Relaxed structures from a DFT study of Mn at the Σ5 (210)[001] symmetric tilt grain boundary in fcc Ir

They can include metastable forms and reference structures, such as a clean host or a free molecule. Learned potentials proposed many of the starting structures, and made any amorphous part.

A slab (Ir149Mn, net moment 3.5 μB), relaxed in r2SCAN with the first 25 atoms held:
150
Lattice="9.6125 4.2988 0 0 8.5976 0 0 0 38" pbc="T T F"
Ir 3.841 2.992 17.566
Ir 1.919 7.29 17.566
Ir 5.764 7.291 17.566
Ir 9.609 7.291 17.566
Ir 7.686 11.589 17.566
Ir 1.919 4.738 18.228
Ir 5.764 4.738 18.228
Ir 9.609 4.738 18.228
Ir 3.841 9.037 18.228
Ir 7.686 9.037 18.228
Ir 1.919 2.225 19.44
Ir 3.841 6.523 19.44
Ir 7.686 6.523 19.44
Ir 5.764 10.822 19.44
Ir 9.609 10.822 19.44
Ir 1.919 4.814 20.633
Ir 5.764 4.814 20.633
Ir 9.609 4.814 20.633
Ir 3.841 9.113 20.633
Ir 7.686 9.113 20.633
Ir 3.841 3.043 21.301
Ir 1.919 7.341 21.301
Ir 5.764 7.341 21.301
Ir 9.609 7.341 21.301
Ir 7.686 11.64 21.301
Mn 3.841 2.143 6.371
Ir 0.011 2.11 6.509
Ir 1.903 6.417 6.504
Ir 5.784 6.416 6.503
Ir 7.676 10.707 6.509
Ir 7.686 8.135 7.241
Ir 9.611 12.434 7.241
Ir 1.883 3.841 7.253
Ir 5.802 3.84 7.254
Ir 3.842 8.077 7.287
Ir 1.952 1.24 7.965
Ir 3.843 5.488 7.953
Ir 7.7 5.548 8.005
Ir 5.732 9.838 7.964
Ir 9.597 9.847 8.005
Ir 3.842 3.012 8.907
Ir 1.911 7.314 8.931
Ir 5.774 7.315 8.931
Ir 9.604 7.304 8.926
Ir 7.693 11.603 8.926
Ir 1.924 4.726 9.8
Ir 5.76 4.726 9.801
Ir 9.606 4.728 9.812
Ir 3.842 9.042 9.785
Ir 7.69 9.027 9.812
Ir 1.924 2.13 10.602
Ir 3.842 6.426 10.601
Ir 7.69 6.43 10.622
Ir 5.76 10.727 10.602
Ir 9.606 10.73 10.622
Ir 3.841 3.858 11.507
Ir 7.687 3.853 11.484
Ir 1.921 8.152 11.49
Ir 5.762 8.152 11.489
Ir 9.608 8.151 11.484
Ir 1.915 5.566 12.367
Ir 5.767 5.566 12.367
Ir 9.61 5.566 12.374
Ir 3.841 9.868 12.368
Ir 7.685 9.865 12.374
Ir 1.914 2.978 13.168
Ir 5.769 2.977 13.167
Ir 3.842 7.278 13.168
Ir 7.686 7.277 13.174
Ir 9.609 11.576 13.175
Ir 3.841 4.696 14.069
Ir 7.685 4.702 14.086
Ir 1.918 9.003 14.085
Ir 5.764 9.003 14.085
Ir 9.61 9.001 14.086
Ir 3.842 2.119 14.946
Ir 1.919 6.42 14.941
Ir 5.764 6.42 14.941
Ir 9.608 6.42 14.942
Ir 7.687 10.719 14.942
Ir 1.92 3.822 15.75
Ir 5.762 3.822 15.751
Ir 3.842 8.118 15.751
Ir 7.687 8.12 15.752
Ir 9.609 12.418 15.752
Ir 3.841 5.569 16.648
Ir 1.918 1.274 16.657
Ir 7.685 5.572 16.657
Ir 5.763 9.872 16.657
Ir 9.609 9.871 16.657
Ir 1.919 1.323 22.217
Ir 3.841 5.622 22.216
Ir 7.686 5.622 22.217
Ir 5.763 9.921 22.217
Ir 9.608 9.92 22.217
Ir 1.919 3.885 23.098
Ir 5.765 3.885 23.098
Ir 3.842 8.184 23.098
Ir 7.687 8.184 23.097
Ir 9.61 12.483 23.098
Ir 3.841 2.182 23.914
Ir 1.919 6.481 23.914
Ir 5.764 6.481 23.914
Ir 9.608 6.481 23.914
Ir 7.686 10.78 23.914
Ir 3.842 4.753 24.797
Ir 7.687 4.753 24.798
Ir 1.92 9.052 24.798
Ir 5.765 9.052 24.798
Ir 9.61 9.052 24.798
Ir 1.919 3.039 25.672
Ir 5.764 3.039 25.672
Ir 3.841 7.338 25.672
Ir 7.686 7.338 25.672
Ir 9.609 11.636 25.672
Ir 1.92 5.631 26.498
Ir 5.765 5.631 26.498
Ir 9.61 5.631 26.498
Ir 3.842 9.93 26.498
Ir 7.687 9.93 26.498
Ir 3.842 3.908 27.381
Ir 7.687 3.908 27.381
Ir 1.919 8.206 27.381
Ir 5.764 8.206 27.381
Ir 9.609 8.206 27.381
Ir 1.921 2.208 28.215
Ir 3.843 6.507 28.215
Ir 7.688 6.507 28.215
Ir 5.766 10.806 28.215
Ir 9.611 10.806 28.215
Ir 1.919 4.792 29.068
Ir 5.764 4.792 29.068
Ir 9.609 4.792 29.068
Ir 3.842 9.091 29.068
Ir 7.687 9.091 29.068
Ir -0.001 3.01 30.011
Ir 3.844 3.009 30.011
Ir 1.922 7.308 30.011
Ir 5.766 7.308 30.011
Ir 7.689 11.607 30.011
Ir 1.921 1.308 30.763
Ir 3.843 5.606 30.763
Ir 7.688 5.606 30.763
Ir 5.766 9.905 30.763
Ir 9.611 9.905 30.763
Ir 1.922 3.892 31.499
Ir 5.767 3.892 31.499
Ir 0 8.19 31.499
Ir 3.845 8.19 31.499
Ir 7.69 8.19 31.499

A slab (Ir149Mn, net moment 2.7 μB), relaxed in r2SCAN with the first 25 atoms held:
150
Lattice="9.6125 4.2988 0 0 8.5976 0 0 0 38" pbc="T T F"
Ir 3.841 2.992 17.566
Ir 1.919 7.29 17.566
Ir 5.764 7.291 17.566
Ir 9.609 7.291 17.566
Ir 7.686 11.589 17.566
Ir 1.919 4.738 18.228
Ir 5.764 4.738 18.228
Ir 9.609 4.738 18.228
Ir 3.841 9.037 18.228
Ir 7.686 9.037 18.228
Ir 1.919 2.225 19.44
Ir 3.841 6.523 19.44
Ir 7.686 6.523 19.44
Ir 5.764 10.822 19.44
Ir 9.609 10.822 19.44
Ir 1.919 4.814 20.633
Ir 5.764 4.814 20.633
Ir 9.609 4.814 20.633
Ir 3.841 9.113 20.633
Ir 7.686 9.113 20.633
Ir 3.841 3.043 21.301
Ir 1.919 7.341 21.301
Ir 5.764 7.341 21.301
Ir 9.609 7.341 21.301
Ir 7.686 11.64 21.301
Ir 3.844 2.157 6.546
Ir 1.931 6.409 6.507
Ir 5.757 6.41 6.507
Ir 9.608 6.409 6.5
Ir 7.692 10.708 6.5
Ir 1.925 3.827 7.247
Ir 5.76 3.828 7.247
Ir 7.697 8.121 7.245
Ir 9.601 12.419 7.244
Ir 3.842 8.133 7.253
Ir 1.927 1.225 7.989
Ir 3.843 5.541 8.03
Ir 7.689 5.531 7.997
Ir 5.759 9.823 7.99
Ir 9.61 9.829 7.996
Ir 0.016 3.013 8.926
Mn 3.842 3.009 8.929
Ir 1.917 7.307 8.93
Ir 5.769 7.307 8.93
Ir 7.669 11.61 8.926
Ir 1.92 4.721 9.791
Ir 5.764 4.721 9.791
Ir 9.607 4.731 9.802
Ir 3.843 9.033 9.797
Ir 7.691 9.03 9.802
Ir 1.924 2.126 10.605
Ir 3.843 6.408 10.616
Ir 7.696 6.436 10.617
Ir 5.761 10.724 10.605
Ir 9.601 10.735 10.617
Ir 7.689 3.843 11.487
Ir 3.842 3.852 11.486
Ir 1.919 8.146 11.491
Ir 5.765 8.146 11.491
Ir 9.607 8.142 11.487
Ir 1.916 5.56 12.364
Ir 5.766 5.56 12.364
Ir 9.607 5.559 12.373
Ir 3.841 9.869 12.358
Ir 7.687 9.857 12.373
Ir 1.918 2.975 13.167
Ir 5.766 2.976 13.167
Ir 3.842 7.276 13.169
Ir 7.686 7.274 13.177
Ir 9.611 11.572 13.177
Ir 3.842 4.699 14.08
Ir 7.688 4.7 14.079
Ir 1.92 9.001 14.083
Ir 5.763 9.001 14.083
Ir 9.607 8.999 14.079
Ir 3.842 2.12 14.938
Ir 1.918 6.419 14.94
Ir 5.765 6.419 14.94
Ir 9.609 6.419 14.942
Ir 7.687 10.718 14.942
Ir 1.917 3.821 15.751
Ir 5.766 3.821 15.751
Ir 3.841 8.12 15.753
Ir 7.686 8.118 15.754
Ir 9.61 12.417 15.754
Ir 3.841 5.566 16.644
Ir 1.918 1.274 16.655
Ir 7.686 5.571 16.655
Ir 5.763 9.872 16.655
Ir 9.608 9.87 16.655
Ir 1.919 1.322 22.217
Ir 3.841 5.622 22.216
Ir 7.686 5.621 22.217
Ir 5.763 9.92 22.217
Ir 9.608 9.92 22.217
Ir 1.92 3.885 23.098
Ir 5.765 3.884 23.098
Ir 3.842 8.183 23.098
Ir 7.687 8.184 23.098
Ir 9.61 12.482 23.098
Ir 3.841 2.182 23.914
Ir 1.919 6.481 23.914
Ir 5.763 6.481 23.914
Ir 9.608 6.481 23.914
Ir 7.686 10.779 23.914
Ir 3.842 4.752 24.798
Ir 7.687 4.752 24.798
Ir 1.92 9.051 24.798
Ir 5.765 9.051 24.798
Ir 9.61 9.051 24.798
Ir 1.919 3.038 25.672
Ir 5.764 3.038 25.672
Ir 3.841 7.337 25.672
Ir 7.686 7.337 25.672
Ir 9.609 11.636 25.672
Ir 1.92 5.63 26.498
Ir 5.765 5.63 26.498
Ir 9.61 5.63 26.498
Ir 3.842 9.929 26.498
Ir 7.687 9.929 26.498
Ir 3.842 3.907 27.381
Ir 7.687 3.907 27.381
Ir 1.919 8.205 27.381
Ir 5.764 8.205 27.381
Ir 9.609 8.206 27.381
Ir 1.921 2.207 28.215
Ir 3.843 6.506 28.215
Ir 7.688 6.506 28.216
Ir 5.766 10.805 28.215
Ir 9.611 10.805 28.215
Ir 1.919 4.791 29.068
Ir 5.764 4.791 29.068
Ir 9.609 4.791 29.068
Ir 3.842 9.09 29.068
Ir 7.687 9.089 29.068
Ir -0.001 3.008 30.011
Ir 3.844 3.008 30.011
Ir 1.922 7.307 30.011
Ir 5.767 7.307 30.011
Ir 7.689 11.606 30.011
Ir 1.921 1.307 30.764
Ir 3.843 5.605 30.764
Ir 7.688 5.605 30.764
Ir 5.766 9.904 30.764
Ir 9.611 9.904 30.764
Ir 1.922 3.89 31.499
Ir 5.767 3.89 31.499
Ir 0 8.189 31.499
Ir 3.845 8.189 31.499
Ir 7.69 8.189 31.499

A slab (Ir150), relaxed in r2SCAN with the first 25 atoms held:
150
Lattice="9.6125 4.2988 0 0 8.5976 0 0 0 38" pbc="T T F"
Ir 3.841 2.992 17.566
Ir 1.919 7.29 17.566
Ir 5.764 7.291 17.566
Ir 9.609 7.291 17.566
Ir 7.686 11.589 17.566
Ir 1.919 4.738 18.228
Ir 5.764 4.738 18.228
Ir 9.609 4.738 18.228
Ir 3.841 9.037 18.228
Ir 7.686 9.037 18.228
Ir 1.919 2.225 19.44
Ir 3.841 6.523 19.44
Ir 7.686 6.523 19.44
Ir 5.764 10.822 19.44
Ir 9.609 10.822 19.44
Ir 1.919 4.814 20.633
Ir 5.764 4.814 20.633
Ir 9.609 4.814 20.633
Ir 3.841 9.113 20.633
Ir 7.686 9.113 20.633
Ir 3.841 3.043 21.301
Ir 1.919 7.341 21.301
Ir 5.764 7.341 21.301
Ir 9.609 7.341 21.301
Ir 7.686 11.64 21.301
Ir 0.024 2.105 6.527
Ir 1.907 6.416 6.511
Ir 5.781 6.415 6.51
Ir 7.665 10.702 6.528
Ir 0.012 8.137 7.242
Ir 7.674 8.136 7.243
Ir 1.867 3.838 7.277
Ir 5.818 3.837 7.278
Ir 3.844 8.072 7.302
Ir 1.97 1.256 7.985
Ir 3.844 5.483 7.96
Ir 7.691 5.534 7.995
Ir 9.607 9.832 7.994
Ir 5.715 9.853 7.983
Ir 3.842 2.997 8.867
Ir 1.919 7.311 8.935
Ir 5.767 7.311 8.935
Ir 9.59 7.299 8.931
Ir 7.709 11.598 8.93
Ir 0.004 0.431 9.806
Ir 1.927 4.726 9.804
Ir 5.758 4.726 9.805
Ir 3.842 9.047 9.779
Ir 7.681 9.03 9.807
Ir 1.927 2.131 10.598
Ir 3.842 6.424 10.614
Ir 7.692 6.43 10.62
Ir 5.758 10.729 10.598
Ir 9.606 10.729 10.62
Ir 3.842 3.849 11.496
Ir 7.696 3.855 11.482
Ir 1.922 8.148 11.49
Ir 5.762 8.148 11.489
Ir 9.601 8.154 11.481
Ir 1.914 5.561 12.362
Ir 5.768 5.561 12.363
Ir 9.611 5.567 12.374
Ir 3.841 9.867 12.365
Ir 7.684 9.866 12.373
Ir 1.914 2.976 13.164
Ir 5.77 2.976 13.164
Ir -0.001 7.275 13.175
Ir 3.842 7.278 13.17
Ir 7.684 7.275 13.175
Ir 3.842 4.693 14.064
Ir 7.686 4.7 14.085
Ir 1.919 9.002 14.084
Ir 5.764 9.002 14.084
Ir 9.61 8.999 14.085
Ir 3.842 2.118 14.945
Ir 1.919 6.419 14.941
Ir 5.765 6.419 14.942
Ir 9.609 6.419 14.94
Ir 7.687 10.718 14.94
Ir 1.921 3.822 15.75
Ir 5.762 3.822 15.75
Ir 3.842 8.115 15.75
Ir 7.686 8.119 15.752
Ir 9.611 12.417 15.752
Ir 3.841 5.566 16.644
Ir 1.919 1.274 16.656
Ir 7.686 5.571 16.655
Ir 5.763 9.872 16.656
Ir 9.608 9.87 16.655
Ir 1.919 1.323 22.218
Ir 3.841 5.63 22.203
Ir 7.685 5.625 22.216
Ir 5.763 9.921 22.217
Ir 9.609 9.923 22.216
Ir 1.918 3.883 23.099
Ir 5.767 3.883 23.099
Ir 3.842 8.19 23.099
Ir 7.687 8.185 23.1
Ir 9.61 12.484 23.1
Ir 3.841 2.185 23.919
Ir 1.92 6.482 23.916
Ir 5.763 6.481 23.916
Ir 9.607 6.481 23.913
Ir 7.689 10.78 23.913
Ir 3.842 4.764 24.772
Ir 7.687 4.756 24.796
Ir 1.918 9.054 24.802
Ir 5.766 9.053 24.801
Ir 9.61 9.054 24.796
Ir 1.922 3.039 25.672
Ir 5.76 3.04 25.672
Ir 3.841 7.338 25.676
Ir 7.687 7.341 25.683
Ir 9.608 11.639 25.683
Ir 1.928 5.636 26.487
Ir 5.756 5.636 26.487
Ir 9.604 5.629 26.503
Ir 3.842 9.925 26.5
Ir 7.692 9.928 26.503
Ir 0.004 3.909 27.37
Ir 3.842 3.914 27.377
Ir 7.68 3.91 27.37
Ir 1.918 8.214 27.388
Ir 5.766 8.214 27.388
Ir 1.912 2.204 28.221
Ir 0.006 6.499 28.228
Ir 3.843 6.51 28.239
Ir 7.68 6.5 28.228
Ir 5.774 10.802 28.22
Ir 3.841 9.08 29.05
Ir 1.914 4.807 29.062
Ir 5.77 4.807 29.062
Ir 9.596 4.789 29.076
Ir 7.699 9.088 29.077
Ir 3.844 3.046 29.892
Ir 0.009 3.035 30.004
Ir 1.924 7.317 30.013
Ir 5.763 7.318 30.013
Ir 7.678 11.632 30.005
Ir 1.865 1.306 30.835
Ir 0.013 5.603 30.781
Ir 3.844 5.636 30.788
Ir 7.672 5.603 30.781
Ir 5.82 9.905 30.832
Ir 1.976 3.861 31.522
Ir 5.712 3.862 31.523
Ir 3.844 8.233 31.529
Ir 7.702 8.177 31.502
Ir 9.6 12.477 31.502
Ir 3.845 2.159 32.282
